Relaxed structures: F-43m ZnSe(110) on P4/nmm BiOCl(001)

2 cells of ZnSe(110) on 3 of BiOCl(001), with [1-10] along [100]; the film is strained by +3.5% and −2.5% in the plane and −0.8% along its normal. The learned potential PET-MAD placed the film on the substrate, for up to three pairs of terminations. DFT then relaxed up to 6 Å on each side of the interface, with the rest of the substrate held and the rest of the film rigid, and the same atoms of each slab alone.

The interface (18 Bi, 18 Cl, 18 O, 20 Se and 20 Zn atoms), relaxed in r2SCAN+rVV10:
94
Lattice="3.8929 0 0 0 11.6787 0 0 0 53.76" pbc="T T F"
Cl 1.946 0.004 6.797
Cl 1.946 3.897 6.797
Cl 1.946 7.79 6.797
Bi 3.888 1.946 8.172
Bi 3.888 5.839 8.172
Bi 3.888 9.732 8.172
O 3.892 0.004 9.427
O 1.945 1.949 9.425
O 3.892 3.897 9.427
O 1.945 5.842 9.425
O 3.892 7.79 9.427
O 1.945 9.735 9.425
Bi 1.944 0.005 10.675
Bi 1.944 3.898 10.675
Bi 1.944 7.79 10.675
Cl 0 1.946 12.014
Cl 0 5.839 12.014
Cl 0 9.732 12.014
Cl 1.946 0 14.189
Cl 1.946 3.893 14.189
Cl 1.946 7.786 14.189
Bi 0 1.946 15.52
Bi 0 5.839 15.52
Bi 0 9.732 15.52
O 0 0 16.778
O 1.946 1.946 16.778
O 0 3.893 16.778
O 1.946 5.839 16.778
O 0 7.786 16.778
O 1.946 9.732 16.778
Bi 1.946 0 18.036
Bi 1.946 3.893 18.036
Bi 1.946 7.786 18.036
Cl 0 1.946 19.366
Cl 0 5.839 19.366
Cl 0 9.732 19.366
Cl 1.946 0 21.541
Cl 1.946 3.893 21.541
Cl 1.946 7.786 21.541
Bi 0 1.963 22.818
Bi 0 9.712 22.844
Bi 0 5.833 22.924
O 0 11.674 24.011
O 1.947 1.977 24.061
O 0 3.905 24.149
O 1.947 9.682 24.098
O 1.947 5.845 24.187
O 0.001 7.766 24.193
Bi 1.947 0.025 25.278
Bi 1.947 3.852 25.401
Bi 1.947 7.796 25.406
Cl 0 1.81 26.572
Cl 0.001 9.916 26.636
Cl 0.001 5.761 26.902
Se 1.948 3.119 29.002
Se 1.948 8.545 29.073
Zn 0.001 4.375 29.458
Zn 0.002 9.83 29.487
Se 0.002 0.082 30.944
Zn 1.948 1.596 30.895
Se 0.002 5.954 31.229
Zn 1.948 7.388 31.164
Se 1.949 2.93 33.007
Zn 0.002 10.38 33.01
Zn 0.002 4.4 33.101
Se 1.949 8.901 33.078
Se 0.003 0.084 35.023
Zn 1.949 1.558 35.023
Se 0.003 5.924 35.023
Zn 1.949 7.398 35.023
Se 1.949 3.004 37.002
Zn 0.003 4.478 37.002
Se 1.949 8.843 37.002
Zn 0.003 10.318 37.002
Se 0.003 0.084 38.981
Zn 1.949 1.558 38.981
Se 0.003 5.924 38.981
Zn 1.949 7.398 38.981
Se 1.949 3.004 40.96
Zn 0.003 4.478 40.96
Se 1.949 8.843 40.96
Zn 0.003 10.318 40.96
Zn 1.952 1.549 42.91
Zn 1.952 7.389 42.91
Se 0.004 0.066 42.954
Se 0.004 5.906 42.954
Se 1.949 3.008 44.894
Se 1.949 8.847 44.894
Zn 0.005 4.49 44.995
Zn 0.005 10.33 44.995
Zn 1.946 1.147 46.388
Zn 1.946 6.986 46.388
Se 0.001 5.811 47.035
Se 0.001 11.65 47.035

The strained slab of F-43m ZnSe(110) alone (20 Se and 20 Zn atoms), relaxed in r2SCAN+rVV10:
40
Lattice="3.8929 0 0 0 11.6787 0 0 0 32" pbc="T T F"
Se 1.948 2.878 6.957
Se 1.947 8.716 6.958
Zn 0 4.053 7.604
Zn 0 9.89 7.605
Zn 1.953 1.559 8.995
Zn 1.952 7.396 8.997
Se 0.004 0.077 9.098
Se 0.004 5.915 9.098
Se 1.951 2.973 11.038
Se 1.951 8.814 11.038
Zn 0.006 4.456 11.081
Zn 0.006 10.296 11.081
Se 0.004 0.075 13.032
Zn 1.95 1.549 13.032
Se 0.004 5.914 13.032
Zn 1.95 7.388 13.032
Se 1.95 2.994 15.011
Zn 0.004 4.469 15.011
Se 1.95 8.834 15.011
Zn 0.004 10.308 15.011
Se 0.004 0.075 16.99
Zn 1.95 1.549 16.99
Se 0.004 5.914 16.99
Zn 1.95 7.388 16.99
Se 1.95 2.994 18.968
Zn 0.004 4.469 18.969
Se 1.95 8.834 18.968
Zn 0.004 10.308 18.969
Zn 1.953 1.54 20.918
Zn 1.953 7.379 20.918
Se 0.005 0.057 20.962
Se 0.005 5.896 20.962
Se 1.95 2.998 22.902
Se 1.95 8.838 22.902
Zn 0.006 4.481 23.004
Zn 0.006 10.32 23.004
Zn 1.947 1.137 24.396
Zn 1.947 6.976 24.396
Se 0.002 5.801 25.043
Se 0.002 11.64 25.043
